Relaxed point defects in Fe3Al2Si3 (P-1)

Each is one defect in a periodic cell, named by the atoms that it adds and removes. Nearby atoms may have rearranged, and its site needn't be the most stable one. Unless it was free, the lattice is the bulk crystal's, which may come from another functional.

One interstitial B atom (Al40BFe60Si60, charge +3), relaxed in r2SCAN:
161
Lattice="-4.6834 -10.4252 -6.7414 -11.1973 -1.9748 6.8939 -11.6064 1.8696 -6.7258" pbc="T T T"
Si -17.342 -8.635 -12.689
Fe -15.084 -8.798 -11.889
Si -15.137 -6.638 -10.92
Fe -12.822 -7.534 -10.712
Fe -17.29 -7.544 -10.642
Si -11.642 -9.317 -9.889
Si -20.745 -9.335 -9.823
Si -16.205 -9.327 -9.818
Fe -13.971 -5.296 -9.475
Si -11.714 -6.156 -9.068
Si -16.328 -6.177 -8.925
Al -9.336 -7.735 -8.569
Al -18.491 -7.784 -8.49
Al -13.906 -7.751 -8.517
Fe -11.579 -4.013 -8.294
Fe -16.139 -4.024 -8.247
Si -18.474 -4.25 -7.413
Si -13.911 -4.219 -7.441
Fe -10.55 -6.141 -7.108
Al -12.592 -2.192 -7.055
Fe -11.711 0.029 -7.099
Al -15.979 -8.375 -6.99
Al -11.41 -8.352 -7.043
Al -6.82 -8.346 -7.03
Fe -19.699 -6.2 -7.023
Fe -15.117 -6.156 -7.044
Al -20.558 -8.416 -6.921
Al -8.259 -6.382 -6.392
Al -13.999 -0.234 -6.356
Fe -18.262 -8.637 -6.253
Fe -13.691 -8.615 -6.292
Fe -9.118 -8.588 -6.333
Al -17.399 -6.427 -6.287
Al -12.827 -6.401 -6.339
Fe -14.869 -2.445 -6.299
Fe -10.31 -2.444 -6.34
Fe -23.025 -8.675 -6.206
Al -21.979 -6.45 -6.233
Si -6.945 -4.351 -5.977
Si -19.446 -10.575 -5.861
Si -14.886 -10.547 -5.892
Si -10.316 -10.522 -5.941
Si -16.078 -4.382 -5.902
Si -11.512 -4.37 -5.945
B -25.15 -9.146 -5.586
Fe -9.272 -4.558 -5.152
Fe -17.223 -10.754 -5.06
Fe -12.651 -10.728 -5.107
Fe -8.072 -10.696 -5.135
Fe -18.418 -4.609 -5.075
Fe -13.846 -4.57 -5.108
Fe -21.793 -10.767 -5.041
Al -10.335 -6.989 -4.869
Al -5.763 -6.951 -4.887
Al -11.534 -0.873 -4.866
Al -24.128 -7.016 -4.789
Al -19.473 -7.049 -4.78
Al -14.904 -7.019 -4.821
Al -16.08 -0.863 -4.839
Si -7.986 -8.543 -4.357
Si -9.167 -2.412 -4.363
Si -21.706 -8.626 -4.259
Si -17.111 -8.601 -4.289
Si -12.527 -8.577 -4.334
Si -18.281 -2.451 -4.311
Si -13.731 -2.423 -4.327
Fe -10.256 -9.437 -3.899
Fe -16.017 -3.308 -3.862
Fe -11.452 -3.284 -3.898
Fe -6.889 -3.271 -3.93
Fe -19.408 -9.496 -3.821
Fe -14.823 -9.472 -3.836
Fe -20.579 -3.344 -3.832
Si -3.484 -5.396 -3.57
Si -21.738 -5.495 -3.455
Si -17.169 -5.474 -3.485
Si -12.601 -5.428 -3.519
Si -8.042 -5.424 -3.548
Si -13.79 0.697 -3.525
Si -9.245 0.672 -3.528
Si -13.697 -11.297 -3.134
Si -14.887 -5.065 -3.065
Si -10.321 -5.049 -3.103
Si -5.764 -5.022 -3.117
Si -18.266 -11.261 -3.01
Si -24.007 -5.102 -2.986
Si -19.455 -5.108 -3.028
Fe -8.087 -1.042 -2.755
Fe -20.627 -7.274 -2.661
Fe -16.041 -7.235 -2.683
Fe -11.468 -7.192 -2.73
Fe -6.917 -7.2 -2.74
Fe -17.213 -1.078 -2.701
Fe -12.657 -1.046 -2.719
Si -9.197 -8.056 -2.286
Si -13.757 -8.022 -2.306
Si -14.948 -1.938 -2.254
Si -10.383 -1.93 -2.284
Si -5.815 -1.903 -2.32
Si -18.338 -8.128 -2.215
Si -19.496 -1.995 -2.245
Al -11.284 -9.61 -1.751
Al -12.59 -3.495 -1.753
Al -8.023 -3.483 -1.785
Al -3.463 -3.45 -1.812
Al -16.049 -9.667 -1.745
Al -21.717 -3.558 -1.692
Al -17.138 -3.542 -1.725
Fe -5.709 0.255 -1.552
Fe -13.645 -5.922 -1.47
Fe -9.085 -5.921 -1.503
Fe -19.391 0.155 -1.485
Fe -14.852 0.222 -1.468
Fe -10.272 0.228 -1.504
Fe -18.215 -5.988 -1.437
Al -13.559 -10.115 -0.778
Si -11.408 -6.122 -0.673
Si -17.191 -0.01 -0.662
Si -12.611 0.023 -0.667
Si -8.037 0.042 -0.708
Si -3.473 0.073 -0.745
Si -20.551 -6.192 -0.607
Si -15.983 -6.15 -0.638
Si -21.657 -0.062 -0.631
Fe -12.606 -8.031 -0.315
Al -10.106 -4.095 -0.275
Al -5.545 -4.079 -0.296
Fe -18.351 -1.974 -0.27
Fe -13.808 -1.906 -0.281
Fe -9.239 -1.888 -0.317
Fe -4.673 -1.861 -0.35
Fe -17.169 -8.109 -0.238
Al -19.223 -4.179 -0.202
Al -14.663 -4.119 -0.235
Al -14.879 -8.286 0.437
Al -11.521 -2.148 0.435
Al -6.955 -2.129 0.401
Fe -15.577 -10.559 0.55
Fe -16.942 -4.393 0.521
Fe -12.382 -4.355 0.488
Fe -7.824 -4.348 0.454
Al -20.652 -2.25 0.495
Al -16.076 -2.18 0.466
Si -9.039 -6.276 0.841
Si -13.583 -6.273 0.878
Si -19.249 -0.331 0.902
Fe -15.919 -6.512 1.717
Fe -11.367 -6.48 1.682
Al -9.039 -2.792 1.899
Al -18.144 -2.834 1.997
Al -13.595 -2.773 1.96
Si -15.796 -4.358 2.495
Si -11.246 -4.335 2.459
Fe -13.532 -5.216 2.936
Si -6.722 -1.177 3.219
Si -15.862 -1.218 3.303
Si -11.304 -1.204 3.271
Fe -14.726 -2.979 4.106
Fe -10.17 -2.977 4.052
Si -12.454 -3.843 4.542
Fe -12.307 -1.682 5.338

One interstitial Ag atom (AgAl20Fe30Si30, charge +1), loosely relaxed in r2SCAN:
81
Lattice="-7.0456 1.8907 -6.7594 -7.9404 -6.2 0.0763 -7.8177 4.2041 6.8513" pbc="T T T"
Si -8.102 1.802 -5.998
Fe -10.419 1.582 -5.159
Fe -5.885 1.55 -5.193
Al -11.16 -0.888 -4.767
Si -13.735 -2.673 -4.176
Fe -11.423 -3.352 -3.881
Fe -15.997 -3.365 -3.849
Si -4.633 0.717 -3.591
Si -9.182 0.727 -3.548
Si -13.78 0.922 -3.333
Si -11.464 1.104 -3.129
Si -6.914 1.076 -3.134
Fe -17.185 -1.095 -2.704
Fe -12.614 -1.078 -2.676
Fe -8.066 -1.072 -2.732
Si -10.406 -1.961 -2.283
Si -11.526 4.249 -2.306
Si -14.94 -1.962 -2.221
Al -8.123 -3.642 -1.885
Al -9.197 2.682 -1.8
Al -12.563 -3.533 -1.729
Al -13.703 2.767 -1.699
Fe -14.821 0.192 -1.463
Fe -10.277 0.224 -1.525
Fe -5.694 0.205 -1.542
Si -3.458 0.055 -0.757
Si -12.581 0 -0.671
Si -8.151 0.172 -0.742
Si -17.127 -0.009 -0.648
Al -6.984 -1.859 -0.515
Fe -9.274 -1.895 -0.356
Fe -4.606 -1.888 -0.386
Fe -18.338 -1.933 -0.259
Fe -13.784 -1.936 -0.269
Al -11.274 2.055 -0.313
Al -6.693 2.051 -0.258
Fe -14.945 4.239 -0.296
Al -10.091 -4.13 -0.237
Al -15.806 2.016 -0.245
Al -17.208 3.997 0.347
Fe -7.82 -4.39 0.414
Al -16.057 -2.18 0.446
Al -11.511 -2.17 0.426
Fe -9.016 1.834 0.448
Fe -4.422 1.803 0.417
Fe -18.072 1.749 0.518
Fe -13.531 1.775 0.468
Al -12.659 3.987 0.465
Si -10.194 -0.135 0.84
Si -5.621 -0.134 0.824
Si -19.295 -0.168 0.895
Si -14.737 -0.157 0.866
Ag -6.49 -2.462 1.637
Fe -7.974 -0.262 1.634
Fe -17.077 -0.383 1.702
Fe -12.522 -0.361 1.669
Al -9.032 -2.771 1.877
Al -14.766 3.357 1.939
Al -10.187 3.405 1.899
Al -13.566 -2.776 1.968
Si -12.316 1.79 2.36
Si -7.849 1.847 2.418
Si -11.207 -4.352 2.457
Si -16.913 1.743 2.493
Fe -14.678 0.916 2.89
Fe -10.123 0.946 2.882
Fe -5.554 0.998 2.868
Si -15.833 -1.308 3.239
Si -11.304 -1.238 3.257
Si -18.114 -0.891 3.749
Si -9.031 -0.865 3.657
Si -13.572 -0.82 3.745
Fe -11.314 3.162 4.04
Fe -6.763 3.205 4.028
Si -13.476 2.285 4.361
Si -9.049 2.294 4.489
Al -11.257 0.684 5.026
Fe -16.883 -1.752 5.333
Fe -12.312 -1.7 5.314
Si -14.637 -1.916 6.149
Al -13.339 0.128 6.616

One interstitial Ag atom (AgAl20Fe30Si30, charge +3), loosely relaxed in r2SCAN:
81
Lattice="-7.0456 1.8907 -6.7594 -7.9404 -6.2 0.0763 -7.8177 4.2041 6.8513" pbc="T T T"
Al -9.402 -0.257 -6.343
Si -8.102 1.78 -5.988
Fe -10.426 1.539 -5.156
Fe -5.882 1.543 -5.181
Al -11.513 -0.877 -4.871
Si -13.611 -2.548 -4.337
Fe -11.408 -3.323 -3.916
Fe -16.01 -3.404 -3.821
Si -4.626 0.647 -3.638
Si -9.175 0.678 -3.555
Si -13.714 0.747 -3.499
Si -11.454 1.058 -3.103
Si -6.904 1.078 -3.122
Fe -12.608 -1.108 -2.685
Fe -8.054 -1.09 -2.747
Fe -17.302 -1.149 -2.634
Si -10.242 -1.937 -2.426
Si -5.774 -1.934 -2.32
Si -14.968 -2.051 -2.219
Si -11.588 4.207 -2.241
Al -12.688 -3.657 -1.838
Al -7.976 -3.541 -1.787
Al -9.194 2.61 -1.748
Al -13.763 2.658 -1.745
Fe -14.855 0.174 -1.501
Fe -10.25 0.191 -1.505
Fe -5.666 0.236 -1.519
Fe -19.39 0.157 -1.404
Si -12.707 0.134 -0.735
Si -8.022 0.055 -0.726
Si -3.431 0.061 -0.729
Si -17.151 -0.028 -0.639
Al -11.563 -1.907 -0.408
Al -10.039 -4.105 -0.258
Fe -13.828 -1.934 -0.304
Fe -9.215 -1.895 -0.324
Fe -4.641 -1.875 -0.336
Fe -14.955 4.219 -0.291
Fe -18.35 -1.965 -0.23
Al -15.832 2.006 -0.242
Al -11.258 2.023 -0.22
Al -6.684 2.035 -0.201
Al -6.924 -2.119 0.292
Fe -7.741 -4.439 0.414
Al -12.676 3.973 0.426
Fe -12.281 -4.311 0.524
Al -16.071 -2.202 0.469
Fe -18.094 1.741 0.52
Fe -13.564 1.763 0.499
Fe -8.989 1.793 0.469
Si -10.176 -0.132 0.842
Si -5.591 -0.115 0.823
Si -19.291 -0.201 0.923
Si -14.738 -0.189 0.885
Fe -7.907 -0.257 1.631
Al -10.752 -2.495 1.714
Fe -17.07 -0.39 1.707
Fe -12.451 -0.414 1.664
Al -13.516 -2.754 1.937
Al -10.198 3.395 1.934
Al -14.74 3.359 1.953
Ag -8.43 -2.783 2.237
Si -16.89 1.757 2.424
Si -7.832 1.862 2.425
Si -12.396 1.769 2.461
Si -3.339 1.612 2.572
Fe -14.661 0.906 2.914
Fe -5.568 0.933 2.875
Fe -10.137 0.97 2.903
Si -15.862 -1.289 3.288
Si -11.296 -1.036 3.497
Si -13.602 -0.887 3.733
Si -8.97 -0.741 3.682
Si -18.125 -0.852 3.789
Fe -6.761 3.179 4.027
Fe -11.325 3.164 4.084
Si -9.05 2.32 4.504
Al -11.227 0.839 5.114
Fe -16.873 -1.74 5.353
Si -14.633 -1.945 6.147
Al -13.325 0.097 6.57

One interstitial Ag atom (AgAl20Fe30Si30, charge -1), loosely relaxed in r2SCAN:
81
Lattice="-7.0456 1.8907 -6.7594 -7.9404 -6.2 0.0763 -7.8177 4.2041 6.8513" pbc="T T T"
Si -8.099 1.809 -5.965
Ag -12.787 -1.115 -5.172
Fe -5.878 1.497 -5.23
Fe -10.411 1.621 -5.143
Al -10.61 -0.749 -4.448
Si -13.894 -2.771 -4.101
Fe -11.473 -3.36 -3.862
Fe -16.099 -3.306 -3.794
Si -4.665 0.711 -3.59
Si -13.791 0.707 -3.51
Si -9.193 0.914 -3.421
Si -6.928 1.063 -3.186
Si -11.54 1.164 -3.07
Fe -8.18 -1.058 -2.768
Fe -17.216 -1.042 -2.697
Fe -12.666 -1.089 -2.602
Si -11.584 4.237 -2.298
Si -10.453 -2.029 -2.224
Si -14.999 -1.93 -2.178
Al -8.127 -3.565 -1.84
Al -13.788 2.65 -1.763
Al -12.623 -3.544 -1.719
Al -9.217 2.773 -1.738
Fe -14.845 0.22 -1.469
Fe -10.315 0.217 -1.521
Fe -5.748 0.252 -1.528
Si -8.145 0.131 -0.762
Si -3.514 0.108 -0.767
Si -12.621 0.009 -0.651
Si -17.167 0.005 -0.631
Fe -4.64 -1.838 -0.436
Fe -18.373 -1.928 -0.257
Fe -9.302 -1.887 -0.33
Al -11.302 2.046 -0.288
Al -6.739 2.048 -0.254
Fe -14.965 4.224 -0.322
Al -10.101 -4.133 -0.163
Fe -13.831 -1.925 -0.243
Al -15.853 2.03 -0.222
Al -7.041 -1.933 -0.099
Al -17.242 4.081 0.206
Fe -7.816 -4.356 0.419
Al -11.542 -2.163 0.438
Fe -9.04 1.818 0.445
Fe -4.458 1.83 0.429
Al -12.689 3.974 0.419
Al -16.088 -2.19 0.507
Fe -18.121 1.796 0.527
Fe -13.571 1.776 0.475
Si -10.226 -0.128 0.834
Si -5.616 -0.141 0.832
Si -14.776 -0.152 0.865
Si -19.36 -0.132 0.872
Fe -7.988 -0.304 1.62
Fe -17.127 -0.411 1.696
Fe -12.55 -0.337 1.673
Al -8.915 -2.742 1.901
Al -14.809 3.376 1.921
Al -10.24 3.403 1.903
Al -13.603 -2.804 1.961
Si -12.4 1.816 2.42
Si -7.863 1.827 2.404
Si -11.242 -4.303 2.465
Si -16.889 1.636 2.498
Fe -14.696 0.921 2.905
Fe -10.142 0.952 2.867
Fe -5.607 0.972 2.854
Si -11.299 -1.201 3.246
Si -15.884 -1.282 3.289
Si -13.597 -0.877 3.684
Si -9.021 -0.82 3.664
Si -18.156 -0.886 3.758
Fe -11.336 3.164 4.044
Fe -6.777 3.202 4.006
Si -13.61 2.323 4.448
Si -9.056 2.332 4.46
Al -11.229 0.724 5.004
Fe -12.324 -1.698 5.285
Fe -16.925 -1.724 5.356
Si -14.669 -1.934 6.163
Al -13.404 0.161 6.234

One interstitial Ag atom (AgAl20Fe30Si30, charge +2, atomic moments summing to 1 μB), loosely relaxed in r2SCAN:
81
Lattice="-7.0456 1.8907 -6.7594 -7.9404 -6.2 0.0763 -7.8177 4.2041 6.8513" pbc="T T T"
Al -9.402 -0.256 -6.339
Si -8.099 1.783 -5.991
Fe -10.43 1.536 -5.152
Fe -5.881 1.545 -5.181
Al -11.514 -0.879 -4.87
Si -13.612 -2.549 -4.338
Fe -11.409 -3.327 -3.915
Fe -16.013 -3.412 -3.813
Si -4.628 0.649 -3.639
Si -9.178 0.678 -3.551
Si -13.718 0.744 -3.499
Si -11.456 1.054 -3.102
Si -6.904 1.07 -3.121
Fe -12.61 -1.107 -2.688
Fe -8.054 -1.087 -2.749
Fe -17.295 -1.142 -2.638
Si -10.241 -1.941 -2.428
Si -5.775 -1.93 -2.321
Si -14.968 -2.045 -2.218
Si -11.587 4.208 -2.241
Al -12.687 -3.658 -1.839
Al -7.974 -3.541 -1.789
Al -9.191 2.613 -1.749
Al -13.762 2.656 -1.746
Fe -14.853 0.174 -1.496
Fe -10.251 0.186 -1.504
Fe -5.66 0.238 -1.521
Fe -19.386 0.158 -1.408
Si -8.022 0.047 -0.718
Si -12.706 0.132 -0.73
Si -3.428 0.056 -0.724
Si -17.15 -0.03 -0.632
Al -11.562 -1.908 -0.41
Al -10.04 -4.107 -0.256
Fe -13.828 -1.933 -0.301
Fe -9.216 -1.9 -0.329
Fe -4.641 -1.876 -0.335
Fe -14.955 4.216 -0.291
Fe -18.351 -1.965 -0.228
Al -15.831 2.005 -0.243
Al -11.258 2.023 -0.222
Al -6.686 2.034 -0.203
Al -6.925 -2.122 0.29
Fe -7.74 -4.44 0.41
Al -12.676 3.972 0.43
Fe -12.282 -4.314 0.524
Al -16.072 -2.199 0.471
Fe -18.093 1.742 0.519
Fe -13.562 1.764 0.499
Fe -8.989 1.799 0.463
Si -10.171 -0.128 0.84
Si -5.592 -0.111 0.817
Si -19.293 -0.197 0.917
Si -14.741 -0.185 0.884
Fe -7.899 -0.242 1.632
Al -10.761 -2.493 1.713
Fe -17.073 -0.389 1.712
Fe -12.455 -0.415 1.666
Al -13.517 -2.754 1.937
Al -10.199 3.394 1.935
Al -14.74 3.36 1.953
Ag -8.438 -2.784 2.226
Si -16.887 1.757 2.423
Si -7.834 1.873 2.425
Si -12.395 1.768 2.462
Si -3.337 1.61 2.572
Fe -14.66 0.903 2.916
Fe -5.565 0.933 2.877
Fe -10.138 0.965 2.908
Si -15.864 -1.283 3.291
Si -11.297 -1.028 3.497
Si -13.601 -0.89 3.731
Si -8.97 -0.749 3.682
Si -18.125 -0.856 3.789
Fe -6.761 3.182 4.023
Fe -11.327 3.169 4.083
Si -9.053 2.318 4.506
Al -11.225 0.843 5.113
Fe -16.872 -1.744 5.354
Si -14.629 -1.951 6.151
Al -13.324 0.097 6.562

One interstitial Ni atom (Al20Fe30NiSi30, charge +2), loosely relaxed in r2SCAN:
81
Lattice="-7.0456 1.8907 -6.7594 -7.9404 -6.2 0.0763 -7.8177 4.2041 6.8513" pbc="T T T"
Al -9.418 -0.228 -6.364
Ni -12.557 -2.479 -6
Si -8.129 1.802 -5.96
Fe -13.833 -4.523 -5.087
Fe -10.484 1.562 -5.132
Al -11.466 -0.812 -4.784
Si -13.803 -2.381 -4.216
Fe -16.007 -3.286 -3.839
Fe -11.395 -3.277 -3.834
Si -4.65 0.781 -3.577
Si -13.764 0.676 -3.503
Si -9.22 0.741 -3.536
Si -6.937 1.147 -3.122
Si -11.5 1.115 -3.042
Fe -8.077 -1.006 -2.754
Fe -17.216 -1.087 -2.658
Fe -12.654 -1.069 -2.652
Si -5.796 -1.733 -2.427
Si -10.408 -1.891 -2.257
Si -11.547 4.238 -2.269
Si -14.975 -1.933 -2.177
Al -8.316 -3.457 -1.854
Al -9.202 2.668 -1.763
Al -12.566 -3.501 -1.715
Al -13.736 2.639 -1.729
Fe -10.246 0.243 -1.482
Fe -5.692 0.275 -1.526
Fe -14.803 0.214 -1.437
Si -8.025 0.019 -0.674
Si -3.489 0.023 -0.711
Si -17.13 0.005 -0.611
Si -12.587 0.018 -0.636
Fe -4.699 -1.973 -0.367
Fe -9.253 -1.891 -0.294
Al -6.731 2.071 -0.325
Fe -14.953 4.255 -0.265
Al -10.144 -4.139 -0.173
Fe -18.335 -1.927 -0.225
Fe -13.793 -1.916 -0.246
Al -15.801 2.032 -0.208
Al -11.266 2.054 -0.234
Fe -7.886 -4.356 0.429
Al -6.955 -2.207 0.415
Fe -4.451 1.794 0.438
Al -16.059 -2.179 0.508
Al -11.523 -2.162 0.471
Fe -18.048 1.773 0.54
Fe -13.542 1.792 0.523
Fe -8.987 1.8 0.475
Al -12.683 4.01 0.456
Si -5.663 -0.137 0.811
Si -19.237 -0.205 0.948
Si -14.749 -0.139 0.921
Si -10.192 -0.126 0.857
Fe -12.504 -0.327 1.687
Fe -7.958 -0.343 1.662
Fe -17.06 -0.363 1.754
Al -13.629 -2.913 1.919
Al -9.054 -2.731 1.944
Al -10.184 3.4 1.942
Al -14.77 3.39 1.961
Si -7.845 1.807 2.443
Si -11.249 -4.357 2.494
Si -16.934 1.811 2.51
Si -12.368 1.814 2.461
Fe -5.575 0.95 2.875
Fe -10.111 0.96 2.908
Fe -14.664 0.9 3.026
Si -11.24 -1.181 3.284
Si -15.868 -1.259 3.355
Si -13.549 -1.046 3.551
Si -8.977 -0.805 3.729
Si -18.141 -0.866 3.788
Fe -6.767 3.183 4.047
Fe -11.344 3.202 4.075
Si -9.04 2.324 4.514
Al -11.152 0.723 5.07
Fe -12.329 -1.675 5.318
Fe -16.913 -1.744 5.379
Al -13.68 0.336 5.504
Si -14.629 -1.903 6.201

One interstitial Ni atom (Al20Fe30NiSi30, charge +4), relaxed in r2SCAN:
81
Lattice="-7.0456 1.8907 -6.7594 -7.9404 -6.2 0.0763 -7.8177 4.2041 6.8513" pbc="T T T"
Al -9.436 -0.237 -6.406
Si -8.143 1.802 -5.984
Fe -10.449 1.574 -5.155
Fe -5.893 1.594 -5.187
Al -11.488 -0.85 -4.862
Si -13.565 -2.566 -4.301
Fe -16.005 -3.298 -3.865
Fe -11.415 -3.301 -3.912
Ni -14.784 -0.832 -3.924
Si -9.17 0.699 -3.583
Si -4.652 0.689 -3.609
Si -13.676 0.927 -3.424
Si -11.423 1.101 -3.105
Si -6.92 1.154 -3.116
Fe -17.262 -1.122 -2.671
Fe -8.082 -1.054 -2.749
Fe -12.549 -1.039 -2.674
Si -10.358 -1.915 -2.325
Si -5.816 -1.901 -2.316
Si -11.57 4.24 -2.261
Si -15.011 -2.079 -2.114
Al -12.623 -3.542 -1.783
Al -7.97 -3.473 -1.767
Al -9.236 2.63 -1.773
Al -13.753 2.739 -1.712
Fe -14.814 0.198 -1.514
Fe -10.237 0.244 -1.497
Fe -5.688 0.259 -1.541
Si -8.017 0.047 -0.716
Si -3.469 0.048 -0.739
Si -12.618 0.072 -0.696
Si -17.154 -0.009 -0.648
Al -10.129 -4.092 -0.442
Fe -9.236 -1.881 -0.365
Fe -13.817 -1.914 -0.272
Fe -4.678 -1.875 -0.342
Al -15.84 2.026 -0.251
Fe -14.974 4.255 -0.289
Fe -18.356 -1.937 -0.237
Al -11.274 2.048 -0.229
Al -6.706 2.054 -0.236
Al -11.568 -2.08 0.198
Fe -4.409 1.833 0.41
Fe -7.866 -4.325 0.527
Al -16.082 -2.197 0.5
Al -6.986 -2.134 0.474
Fe -18.115 1.757 0.513
Fe -13.578 1.784 0.486
Fe -8.998 1.798 0.468
Al -12.691 3.993 0.454
Si -5.634 -0.113 0.804
Si -19.306 -0.181 0.907
Si -14.776 -0.151 0.87
Si -10.202 -0.133 0.857
Fe -7.962 -0.293 1.641
Al -9.585 -2.801 1.729
Fe -17.084 -0.363 1.704
Fe -12.541 -0.34 1.656
Al -10.214 3.386 1.926
Al -13.53 -2.748 1.965
Al -14.78 3.391 1.953
Si -7.853 1.865 2.425
Si -11.296 -4.417 2.521
Si -16.953 1.79 2.475
Si -12.423 1.81 2.459
Fe -14.693 0.95 2.911
Fe -10.149 0.955 2.888
Fe -5.558 1.002 2.856
Si -15.845 -1.229 3.292
Si -11.306 -1.194 3.274
Si -13.582 -0.813 3.734
Si -9.018 -0.821 3.659
Si -18.13 -0.868 3.757
Fe -6.782 3.214 4.04
Fe -11.345 3.16 4.079
Si -9.074 2.313 4.502
Al -11.281 0.731 5.041
Fe -12.344 -1.694 5.326
Fe -16.874 -1.719 5.357
Si -14.665 -1.904 6.164
Al -13.359 0.132 6.574

One interstitial Ni atom (Al20Fe30NiSi30, charge +1, atomic moments summing to 1.1 μB), loosely relaxed in r2SCAN:
81
Lattice="-7.0456 1.8907 -6.7594 -7.9404 -6.2 0.0763 -7.8177 4.2041 6.8513" pbc="T T T"
Al -9.439 -0.236 -6.392
Si -8.158 1.814 -6.002
Fe -10.452 1.583 -5.155
Fe -5.903 1.591 -5.189
Al -11.497 -0.845 -4.861
Si -13.578 -2.55 -4.326
Fe -16.011 -3.308 -3.86
Fe -11.423 -3.315 -3.915
Ni -14.796 -0.806 -3.914
Si -9.174 0.718 -3.58
Si -4.654 0.705 -3.609
Si -13.676 0.929 -3.409
Si -11.42 1.087 -3.109
Si -6.921 1.136 -3.123
Fe -8.083 -1.042 -2.762
Fe -17.259 -1.117 -2.68
Fe -12.542 -1.03 -2.674
Si -10.359 -1.903 -2.327
Si -5.816 -1.902 -2.313
Si -11.566 4.242 -2.264
Si -14.997 -2.066 -2.12
Al -12.623 -3.531 -1.789
Al -7.962 -3.465 -1.768
Al -9.226 2.634 -1.766
Al -13.754 2.738 -1.71
Fe -14.822 0.209 -1.484
Fe -10.221 0.25 -1.499
Fe -5.688 0.254 -1.544
Si -8.007 0.034 -0.703
Si -3.472 0.035 -0.731
Si -12.626 0.063 -0.681
Si -17.15 -0.012 -0.644
Al -10.129 -4.093 -0.464
Fe -9.233 -1.88 -0.365
Fe -13.816 -1.92 -0.265
Fe -4.685 -1.88 -0.338
Al -15.844 2.029 -0.255
Fe -14.979 4.249 -0.287
Fe -18.356 -1.94 -0.232
Al -11.274 2.044 -0.237
Al -6.705 2.051 -0.237
Al -11.561 -2.074 0.198
Fe -4.403 1.838 0.402
Fe -7.865 -4.348 0.494
Al -16.076 -2.192 0.509
Al -6.989 -2.154 0.514
Fe -18.115 1.762 0.513
Fe -13.569 1.794 0.488
Fe -8.993 1.806 0.47
Al -12.69 3.996 0.456
Si -10.197 -0.124 0.85
Si -5.637 -0.11 0.796
Si -19.303 -0.172 0.898
Si -14.769 -0.14 0.869
Fe -7.95 -0.28 1.646
Al -9.58 -2.824 1.716
Fe -17.086 -0.36 1.709
Fe -12.537 -0.332 1.669
Al -10.215 3.381 1.925
Al -13.529 -2.75 1.961
Al -14.778 3.384 1.952
Si -7.85 1.864 2.429
Si -11.299 -4.421 2.518
Si -16.954 1.791 2.474
Si -12.422 1.81 2.463
Fe -14.694 0.935 2.926
Fe -10.145 0.944 2.897
Fe -5.556 0.992 2.863
Si -15.85 -1.222 3.303
Si -11.303 -1.188 3.281
Si -18.133 -0.877 3.748
Si -13.578 -0.832 3.727
Si -9.012 -0.836 3.659
Fe -6.778 3.215 4.028
Fe -11.349 3.173 4.068
Si -9.08 2.309 4.502
Al -11.286 0.737 5.042
Fe -16.887 -1.736 5.343
Fe -12.342 -1.699 5.327
Si -14.675 -1.913 6.159
Al -13.365 0.127 6.573

One interstitial Ni atom (Al20Fe30NiSi30, charge +3, atomic moments summing to 1.3 μB), loosely relaxed in r2SCAN:
81
Lattice="-7.0456 1.8907 -6.7594 -7.9404 -6.2 0.0763 -7.8177 4.2041 6.8513" pbc="T T T"
Al -9.439 -0.236 -6.396
Si -8.156 1.814 -5.993
Fe -10.443 1.587 -5.158
Fe -5.902 1.591 -5.187
Al -11.494 -0.84 -4.862
Si -13.581 -2.556 -4.32
Fe -11.428 -3.302 -3.916
Ni -14.809 -0.814 -3.907
Fe -16.019 -3.302 -3.844
Si -9.174 0.702 -3.587
Si -4.655 0.698 -3.607
Si -13.672 0.935 -3.433
Si -11.418 1.098 -3.113
Si -6.922 1.14 -3.117
Fe -8.085 -1.051 -2.756
Fe -17.212 -1.118 -2.666
Fe -12.562 -1.018 -2.673
Si -10.361 -1.911 -2.328
Si -5.814 -1.905 -2.312
Si -11.573 4.241 -2.265
Si -14.986 -2.093 -2.114
Al -12.62 -3.54 -1.786
Al -7.965 -3.472 -1.764
Al -9.232 2.619 -1.76
Al -13.757 2.743 -1.714
Fe -14.809 0.187 -1.517
Fe -10.233 0.244 -1.502
Fe -5.692 0.251 -1.54
Si -8.01 0.04 -0.712
Si -3.471 0.04 -0.737
Si -12.609 0.059 -0.672
Si -17.16 -0.005 -0.63
Al -10.128 -4.09 -0.464
Fe -9.233 -1.875 -0.37
Fe -13.813 -1.922 -0.269
Fe -4.682 -1.877 -0.337
Al -15.842 2.031 -0.256
Fe -14.979 4.254 -0.285
Fe -18.354 -1.936 -0.246
Al -11.275 2.046 -0.231
Al -6.704 2.048 -0.231
Al -11.561 -2.079 0.196
Fe -4.403 1.839 0.404
Fe -7.865 -4.341 0.513
Al -16.076 -2.199 0.51
Al -6.988 -2.148 0.497
Fe -18.116 1.758 0.512
Fe -13.577 1.783 0.48
Fe -8.998 1.8 0.47
Al -12.693 3.995 0.453
Si -5.629 -0.112 0.8
Si -19.306 -0.177 0.905
Si -14.767 -0.153 0.877
Si -10.2 -0.131 0.855
Fe -7.956 -0.282 1.641
Al -9.585 -2.82 1.7
Fe -17.086 -0.362 1.706
Fe -12.534 -0.335 1.668
Al -10.215 3.387 1.923
Al -13.528 -2.749 1.963
Al -14.78 3.385 1.951
Si -7.851 1.867 2.427
Si -11.296 -4.417 2.514
Si -16.957 1.791 2.473
Si -12.425 1.812 2.461
Fe -14.695 0.942 2.921
Fe -10.148 0.956 2.89
Fe -5.555 1.001 2.858
Si -15.85 -1.228 3.3
Si -11.303 -1.187 3.284
Si -13.58 -0.825 3.73
Si -9.01 -0.808 3.657
Si -18.135 -0.87 3.752
Fe -6.776 3.215 4.034
Fe -11.346 3.169 4.07
Si -9.077 2.316 4.503
Al -11.289 0.74 5.042
Fe -16.885 -1.726 5.348
Fe -12.34 -1.702 5.327
Si -14.677 -1.907 6.16
Al -13.363 0.13 6.579
